Relaxed structures: SrZnC2O6

In SrZnC2O6, one O atom in 24 was replaced by P, S or Se. All runs used one cell of 40 atoms, in which the atoms and the lattice relaxed.

P substituting for O in SrZnC2O6 (R-3), 1 in 24, spin-polarized, relaxed in HSE06:
40
Lattice="4.8649 -2.7477 5.5889 -5.0483 -2.8067 5.7206 0.0397 -5.8072 -5.7842" pbc="T T T"
O 0.658 -6.806 -1.791
O -1.32 -5.783 -1.728
C -0.036 -5.733 -1.746
O 0.547 -4.587 -1.663
O 1.95 -8.19 1.372
P -0.989 -7.112 1.397
C 2.516 -7.032 1.412
O 3.797 -6.954 1.377
O 1.825 -5.962 1.433
O -3.415 -6.088 1.521
O 1.139 -2.59 1.494
O -0.925 -1.749 1.521
O -3.343 -8.308 1.585
C -2.766 -7.184 1.556
O -0.62 -3.934 1.585
C -0.13 -2.748 1.557
Zn 2.366 -9.808 2.667
Zn -0.002 -5.529 2.7
Zn 2.319 -1.364 2.742
Zn -5.004 -5.777 2.786
O 0.624 -9.583 3.875
O 1.375 -4.976 4.036
C 2.532 -4.401 4.016
O -1.51 -8.973 4.069
C -0.251 -8.676 4.117
O 3.567 -5.131 4.137
O -3.614 -4.481 4.146
C -2.397 -4.112 4.103
O 2.601 -3.134 4.068
O -2.055 -2.882 4.053
O -1.455 -4.993 4.222
O 0.078 -7.511 4.495
Sr 0.204 -3.157 5.335
Sr 4.792 -2.856 5.425
Sr -2.451 -6.968 5.529
Sr 2.283 -6.993 5.534
O 1.015 -5.269 7.061
O -1.081 -4.572 7.219
C -0.228 -5.532 7.264
O -0.644 -6.734 7.395

P substituting for O in SrZnC2O6 (R-3), 1 in 24, spin-polarized, relaxed in PBEsol:
40
Lattice="4.8291 -2.7416 5.4945 -5.0448 -2.8063 5.6504 0.0515 -5.7667 -5.6832" pbc="T T T"
O 0.658 -6.792 -1.76
O -1.322 -5.738 -1.696
C -0.028 -5.703 -1.716
O 0.574 -4.555 -1.633
O 1.905 -8.136 1.354
P -0.978 -7.125 1.407
C 2.494 -6.979 1.394
O 3.785 -6.917 1.366
O 1.811 -5.889 1.412
O -3.394 -6.051 1.52
C -0.14 -2.73 1.539
O 1.141 -2.605 1.459
O -0.918 -1.706 1.509
O -3.358 -8.29 1.571
C -2.75 -7.166 1.554
O -0.666 -3.912 1.586
Zn 2.34 -9.759 2.62
Zn 0.002 -5.512 2.623
Zn 2.295 -1.361 2.681
Zn -4.964 -5.743 2.782
O 0.619 -9.532 3.824
O 1.357 -5.017 3.985
C 2.51 -4.409 3.962
C -2.4 -4.092 4.045
O 2.548 -3.129 3.999
O -2.054 -2.851 4.009
O -1.543 -8.979 4.066
C -0.28 -8.643 4.094
O 3.568 -5.119 4.109
O -3.629 -4.461 4.088
O -1.453 -4.981 4.157
O 0.02 -7.469 4.494
Sr 0.19 -3.166 5.225
Sr 4.737 -2.835 5.303
Sr 2.255 -6.992 5.444
Sr -2.438 -6.928 5.452
O 1.014 -5.256 6.965
O -1.094 -4.529 7.108
C -0.242 -5.505 7.175
O -0.679 -6.705 7.335

P substituting for O in SrZnC2O6 (R-3), 1 in 24, spin-polarized, relaxed in r2SCAN:
40
Lattice="4.8378 -2.7316 5.5103 -5.0647 -2.804 5.6722 0.0502 -5.7859 -5.7184" pbc="T T T"
O 0.652 -6.8 -1.781
O -1.332 -5.765 -1.73
C -0.042 -5.72 -1.735
O 0.546 -4.572 -1.636
O 1.924 -8.147 1.332
O 3.787 -6.915 1.346
P -1.013 -7.091 1.365
C 2.502 -6.989 1.387
O 1.813 -5.908 1.436
O 1.125 -2.568 1.445
C -2.78 -7.168 1.549
O -3.438 -6.067 1.512
C -0.148 -2.733 1.541
O -0.952 -1.732 1.508
O -3.367 -8.297 1.592
O -0.637 -3.924 1.601
Zn 2.333 -9.773 2.611
Zn 0.01 -5.545 2.654
Zn 2.302 -1.362 2.706
Zn -4.998 -5.76 2.785
O 0.618 -9.52 3.828
O 1.369 -4.988 3.996
C 2.522 -4.391 3.964
O 2.569 -3.115 3.991
O -2.1 -2.868 4.033
O -1.538 -8.967 4.057
C -0.281 -8.632 4.084
O 3.573 -5.104 4.102
O -3.624 -4.514 4.102
C -2.409 -4.113 4.06
O -1.445 -4.978 4.167
O 0.024 -7.453 4.458
Sr 0.184 -3.16 5.252
Sr 4.773 -2.838 5.325
Sr 2.265 -6.982 5.462
Sr -2.471 -6.923 5.472
O 0.993 -5.242 6.992
O -1.117 -4.539 7.138
C -0.258 -5.504 7.196
O -0.678 -6.706 7.344

P substituting for O in SrZnC2O6 (R-3), 1 in 24, spin-polarized, relaxed in r2SCAN+D3(BJ)-ATM:
40
Lattice="4.8289 -2.7184 5.4804 -5.0573 -2.7948 5.6411 0.0473 -5.7809 -5.6964" pbc="T T T"
O 0.643 -6.792 -1.777
O -1.34 -5.757 -1.73
C -0.052 -5.714 -1.73
O 0.536 -4.566 -1.627
O 1.911 -8.13 1.313
P -1.018 -7.069 1.331
O 3.778 -6.904 1.322
C 2.493 -6.976 1.371
O 1.808 -5.893 1.433
O 1.121 -2.555 1.43
C -2.781 -7.15 1.526
O -3.44 -6.05 1.492
C -0.15 -2.728 1.533
O -0.958 -1.731 1.5
O -3.367 -8.278 1.575
O -0.631 -3.92 1.599
Zn 2.319 -9.753 2.588
Zn 0.012 -5.554 2.647
Zn 2.298 -1.352 2.695
Zn -4.996 -5.754 2.76
O 0.607 -9.498 3.797
C 2.524 -4.373 3.944
O -1.542 -8.925 4.023
C -0.284 -8.602 4.048
O 1.375 -4.973 3.975
C -2.403 -4.11 4.04
O 2.568 -3.097 3.97
O -2.106 -2.862 4.021
O 3.578 -5.081 4.083
O -1.432 -4.967 4.146
O -3.614 -4.522 4.077
O 0.033 -7.422 4.411
Sr 0.184 -3.153 5.221
Sr 4.776 -2.836 5.291
Sr 2.267 -6.956 5.431
Sr -2.479 -6.9 5.438
O 0.989 -5.228 6.956
O -1.117 -4.518 7.099
C -0.263 -5.486 7.155
O -0.687 -6.686 7.3

S substituting for O in SrZnC2O6 (R-3), 1 in 24, relaxed in HSE06:
40
Lattice="4.8594 -2.624 5.5388 -5.092 -2.7781 5.6667 -0.0171 -5.8309 -5.8224" pbc="T T T"
Zn 2.348 -7.079 -3.026
O -1.404 -5.815 -1.863
O 0.604 -6.792 -1.839
C -0.13 -5.744 -1.826
O 0.42 -4.582 -1.715
Sr 0.019 -0.2 -0.117
Sr -2.508 -4.242 -0.049
S -1.176 -6.858 1.119
O 3.669 -6.911 1.228
O 1.832 -8.164 1.283
C 2.394 -7.015 1.341
C -2.866 -7.06 1.441
O -3.376 -8.209 1.483
O -3.55 -5.998 1.54
O 1.699 -5.948 1.463
O 1.085 -2.417 1.454
O -1.043 -1.785 1.518
O -0.531 -3.931 1.612
C -0.159 -2.714 1.567
Zn 4.72 -5.672 2.511
Zn 2.266 -9.755 2.595
Zn 0.009 -5.65 2.742
O 0.509 -9.536 3.737
O -1.512 -8.618 3.891
C -0.235 -8.494 3.857
O 0.308 -7.344 4.016
O 1.386 -4.717 4.002
C 2.557 -4.205 3.985
O -2.063 -2.925 4.048
O 3.571 -4.984 4.073
C -2.382 -4.163 4.102
O 2.707 -2.941 4.055
O -1.427 -5.036 4.195
O -3.585 -4.552 4.187
Sr 0.13 -3.085 5.396
Sr -2.738 -6.847 5.484
O 0.895 -5.263 6.968
O -0.83 -6.67 7.203
C -0.354 -5.481 7.152
O -1.16 -4.479 7.182

S substituting for O in SrZnC2O6 (R-3), 1 in 24, relaxed in PBEsol:
40
Lattice="4.8298 -2.6341 5.4426 -5.0694 -2.7675 5.5856 0.005 -5.8027 -5.7166" pbc="T T T"
Zn 2.348 -7.044 -2.973
O 0.588 -6.793 -1.823
O -1.429 -5.794 -1.836
C -0.145 -5.733 -1.797
O 0.417 -4.567 -1.666
Sr 0.037 -0.226 -0.13
Sr -2.463 -4.214 -0.045
S -1.126 -6.841 1.088
O 3.694 -6.91 1.201
O 1.816 -8.138 1.256
C 2.408 -6.995 1.321
C -2.819 -7.022 1.421
O 1.09 -2.399 1.408
O -3.351 -8.173 1.475
O -3.495 -5.941 1.526
O 1.729 -5.905 1.459
O -1.055 -1.766 1.493
O -0.535 -3.925 1.635
C -0.162 -2.7 1.554
Zn 2.221 -9.755 2.535
Zn 4.735 -5.658 2.476
Zn 0.027 -5.658 2.697
O 0.483 -9.532 3.68
O -1.537 -8.569 3.834
C -0.246 -8.471 3.806
C 2.56 -4.208 3.94
O 0.318 -7.323 3.977
O 3.608 -4.956 4.041
O 1.4 -4.769 3.973
C -2.371 -4.166 4.039
O -2.077 -2.911 4.008
O 2.665 -2.928 3.999
O -1.394 -5.028 4.149
O -3.578 -4.584 4.099
Sr 0.133 -3.096 5.276
Sr -2.715 -6.819 5.408
O 0.922 -5.249 6.896
O -0.832 -6.652 7.117
C -0.344 -5.459 7.063
O -1.149 -4.444 7.07

S substituting for O in SrZnC2O6 (R-3), 1 in 24, relaxed in r2SCAN:
40
Lattice="4.8356 -2.6571 5.4687 -5.0708 -2.7747 5.6165 0.0168 -5.8142 -5.7357" pbc="T T T"
Zn 2.362 -7.072 -2.987
O 0.603 -6.797 -1.824
O -1.416 -5.819 -1.85
C -0.137 -5.747 -1.797
O 0.41 -4.58 -1.65
Sr 0.029 -0.209 -0.135
Sr -2.451 -4.224 -0.036
S -1.12 -6.866 1.113
O 3.718 -6.912 1.222
O 1.864 -8.165 1.254
C 2.438 -7.017 1.339
C -2.814 -7.05 1.439
O 1.1 -2.393 1.409
O -3.335 -8.199 1.503
O -3.495 -5.977 1.528
O 1.744 -5.942 1.493
O -1.047 -1.793 1.498
C -0.144 -2.709 1.56
O -0.495 -3.935 1.654
Zn 2.239 -9.795 2.543
Zn 4.775 -5.667 2.524
Zn 0.039 -5.68 2.726
O 0.513 -9.54 3.715
C -0.238 -8.502 3.848
O -1.523 -8.631 3.873
O 0.294 -7.344 4.028
O 1.397 -4.795 4.001
C -2.398 -4.186 4.044
C 2.552 -4.234 3.956
O 2.653 -2.958 3.995
O -2.12 -2.931 4.034
O -1.42 -5.038 4.147
O 3.597 -4.976 4.055
O -3.601 -4.609 4.085
Sr 0.126 -3.103 5.293
Sr -2.69 -6.861 5.453
O 0.94 -5.254 6.948
C -0.323 -5.479 7.107
O -1.141 -4.481 7.104
O -0.786 -6.676 7.161

S substituting for O in SrZnC2O6 (R-3), 1 in 24, relaxed in r2SCAN+D3(BJ)-ATM:
40
Lattice="4.8249 -2.6546 5.4406 -5.0592 -2.7704 5.5881 0.018 -5.8059 -5.7058" pbc="T T T"
Zn 2.358 -7.06 -2.97
O 0.597 -6.79 -1.815
O -1.42 -5.811 -1.842
C -0.142 -5.74 -1.787
O 0.405 -4.575 -1.635
Sr 0.035 -0.212 -0.139
Sr -2.438 -4.216 -0.036
S -1.11 -6.859 1.103
O 1.86 -8.153 1.242
O 3.717 -6.906 1.21
C 2.437 -7.008 1.328
C -2.802 -7.039 1.428
O 1.099 -2.385 1.395
O -3.326 -8.187 1.496
O -3.483 -5.966 1.513
O 1.748 -5.932 1.487
O -1.048 -1.79 1.488
C -0.143 -2.704 1.552
O -0.49 -3.929 1.653
Zn 2.228 -9.784 2.527
Zn 4.77 -5.66 2.51
Zn 0.044 -5.676 2.712
O 0.509 -9.526 3.699
C -0.241 -8.488 3.835
O -1.525 -8.616 3.857
C 2.55 -4.229 3.939
O 0.291 -7.331 4.019
O 3.598 -4.966 4.039
O 1.398 -4.796 3.985
C -2.395 -4.182 4.023
O 2.644 -2.953 3.976
O -2.127 -2.926 4.026
O -1.413 -5.029 4.127
O -3.596 -4.613 4.053
Sr 0.126 -3.101 5.26
Sr -2.682 -6.85 5.426
O 0.943 -5.248 6.918
O -0.784 -6.667 7.126
C -0.32 -5.471 7.072
O -1.136 -4.472 7.067

Se substituting for O in SrZnC2O6 (R-3), 1 in 24, relaxed in HSE06:
40
Lattice="4.8997 -2.524 5.5787 -5.1309 -2.7737 5.6569 -0.1006 -5.9174 -5.935" pbc="T T T"
Zn 2.276 -7.124 -3.123
Zn -2.589 -7.129 -2.952
O 0.565 -6.821 -1.93
O -1.425 -5.807 -1.947
C -0.147 -5.76 -1.916
O 0.413 -4.605 -1.822
Sr -2.585 -4.277 -0.097
Sr -0.002 -0.206 -0.137
Se -1.21 -6.891 1.047
O 1.772 -8.158 1.236
O 3.606 -6.905 1.162
C 2.329 -7.006 1.274
O -3.551 -8.259 1.385
C -3.048 -7.11 1.357
O -3.72 -6.043 1.444
O 1.638 -5.937 1.384
O 1.028 -2.396 1.436
O -1.097 -1.759 1.523
O -0.591 -3.909 1.593
C -0.212 -2.694 1.556
Zn 4.607 -5.658 2.427
Zn -0.019 -5.61 2.744
O 0.496 -9.542 3.632
O -1.529 -8.647 3.844
C -0.256 -8.504 3.795
O 1.439 -4.71 3.948
O 0.288 -7.358 3.981
C 2.593 -4.162 3.982
O 3.63 -4.909 4.08
C -2.328 -4.106 4.131
O -1.971 -2.878 4.062
O 2.698 -2.895 4.098
O -1.39 -5.003 4.227
O -3.534 -4.47 4.216
Sr -2.822 -6.819 5.4
Sr 0.208 -3.102 5.423
O 0.75 -5.303 6.819
C -0.479 -5.468 7.101
O -1.009 -6.635 7.192
O -1.231 -4.427 7.203

Se substituting for O in SrZnC2O6 (R-3), 1 in 24, relaxed in PBEsol:
40
Lattice="4.8614 -2.5401 5.4735 -5.1078 -2.7615 5.5778 -0.0674 -5.88 -5.8181" pbc="T T T"
Zn 2.295 -7.07 -3.05
Zn -2.602 -7.114 -2.914
O 0.554 -6.82 -1.903
O -1.445 -5.78 -1.912
C -0.157 -5.745 -1.879
O 0.419 -4.587 -1.768
Sr -2.538 -4.242 -0.073
Sr 0.024 -0.238 -0.147
Se -1.153 -6.867 1.017
O 3.633 -6.905 1.13
O 1.757 -8.131 1.212
C 2.345 -6.984 1.254
O -3.517 -8.215 1.392
C -2.994 -7.063 1.352
O 1.671 -5.893 1.38
O 1.033 -2.373 1.39
O -3.656 -5.977 1.453
C -0.214 -2.679 1.54
O -1.113 -1.743 1.491
O -0.591 -3.904 1.615
Zn 4.618 -5.647 2.395
Zn 0.002 -5.613 2.703
O 0.459 -9.54 3.562
C -0.273 -8.479 3.74
O -1.562 -8.592 3.782
O 0.295 -7.339 3.948
O 1.448 -4.754 3.91
C 2.594 -4.165 3.932
O 3.659 -4.89 4.044
O -1.99 -2.865 4.01
O 2.664 -2.885 4.036
O -3.531 -4.506 4.119
C -2.323 -4.11 4.062
O -1.358 -4.993 4.181
Sr -2.792 -6.784 5.334
Sr 0.202 -3.116 5.301
O 0.788 -5.27 6.765
C -0.46 -5.44 7.017
O -0.994 -6.616 7.111
O -1.228 -4.394 7.08

Se substituting for O in SrZnC2O6 (R-3), 1 in 24, relaxed in r2SCAN:
40
Lattice="4.8381 -2.6245 5.4809 -5.1013 -2.761 5.6441 0.0169 -5.8564 -5.7989" pbc="T T T"
Zn 2.36 -7.096 -3.055
O 0.594 -6.822 -1.885
O -1.419 -5.825 -1.925
C -0.141 -5.767 -1.858
O 0.413 -4.603 -1.696
Sr 0.026 -0.219 -0.161
Sr -2.467 -4.234 -0.032
Se -1.087 -6.878 1.055
O 1.86 -8.164 1.194
O 3.716 -6.915 1.161
C 2.436 -7.019 1.294
C -2.92 -7.064 1.428
O 1.085 -2.371 1.395
O -3.438 -8.209 1.496
O -3.573 -5.98 1.526
O 1.755 -5.942 1.483
O -1.068 -1.779 1.482
C -0.157 -2.69 1.562
O -0.503 -3.912 1.69
Zn 2.237 -9.785 2.505
Zn 4.722 -5.677 2.484
Zn 0.044 -5.662 2.766
O 0.501 -9.543 3.672
C -0.257 -8.513 3.841
O -1.542 -8.652 3.857
O 1.428 -4.827 4.008
C 2.57 -4.235 3.954
O 2.636 -2.958 3.992
O -2.105 -2.91 4.035
O 0.268 -7.359 4.068
O 3.63 -4.954 4.052
O -3.588 -4.589 4.116
C -2.389 -4.164 4.069
O -1.407 -5.017 4.187
Sr 0.157 -3.125 5.277
Sr -2.719 -6.849 5.444
O 0.898 -5.233 6.951
C -0.365 -5.449 7.125
O -1.174 -4.443 7.133
O -0.84 -6.642 7.185

Se substituting for O in SrZnC2O6 (R-3), 1 in 24, relaxed in r2SCAN+D3(BJ)-ATM:
40
Lattice="4.8257 -2.6229 5.451 -5.089 -2.7559 5.616 0.0203 -5.8473 -5.7675" pbc="T T T"
Zn 2.356 -7.085 -3.038
O 0.589 -6.815 -1.876
O -1.423 -5.816 -1.917
C -0.145 -5.759 -1.847
O 0.408 -4.598 -1.68
Sr 0.031 -0.22 -0.166
Sr -2.451 -4.228 -0.032
Se -1.077 -6.871 1.046
O 3.716 -6.907 1.15
O 1.859 -8.152 1.18
C 2.438 -7.009 1.283
C -2.907 -7.052 1.417
O 1.088 -2.367 1.383
O -3.428 -8.196 1.49
O -3.558 -5.968 1.512
O 1.758 -5.933 1.478
O -1.064 -1.775 1.475
C -0.153 -2.685 1.555
O -0.498 -3.906 1.689
Zn 2.226 -9.775 2.487
Zn 4.72 -5.666 2.473
Zn 0.048 -5.658 2.753
O 0.498 -9.526 3.657
O -1.545 -8.636 3.843
C -0.26 -8.498 3.829
C 2.566 -4.231 3.936
O 3.628 -4.945 4.037
O 1.427 -4.828 3.991
C -2.39 -4.161 4.046
O 2.626 -2.954 3.971
O -2.115 -2.906 4.026
O 0.263 -7.345 4.06
O -3.587 -4.593 4.079
O -1.405 -5.009 4.165
Sr 0.155 -3.123 5.242
Sr -2.708 -6.842 5.417
O 0.904 -5.226 6.922
C -0.359 -5.439 7.092
O -1.165 -4.432 7.097
O -0.836 -6.63 7.151
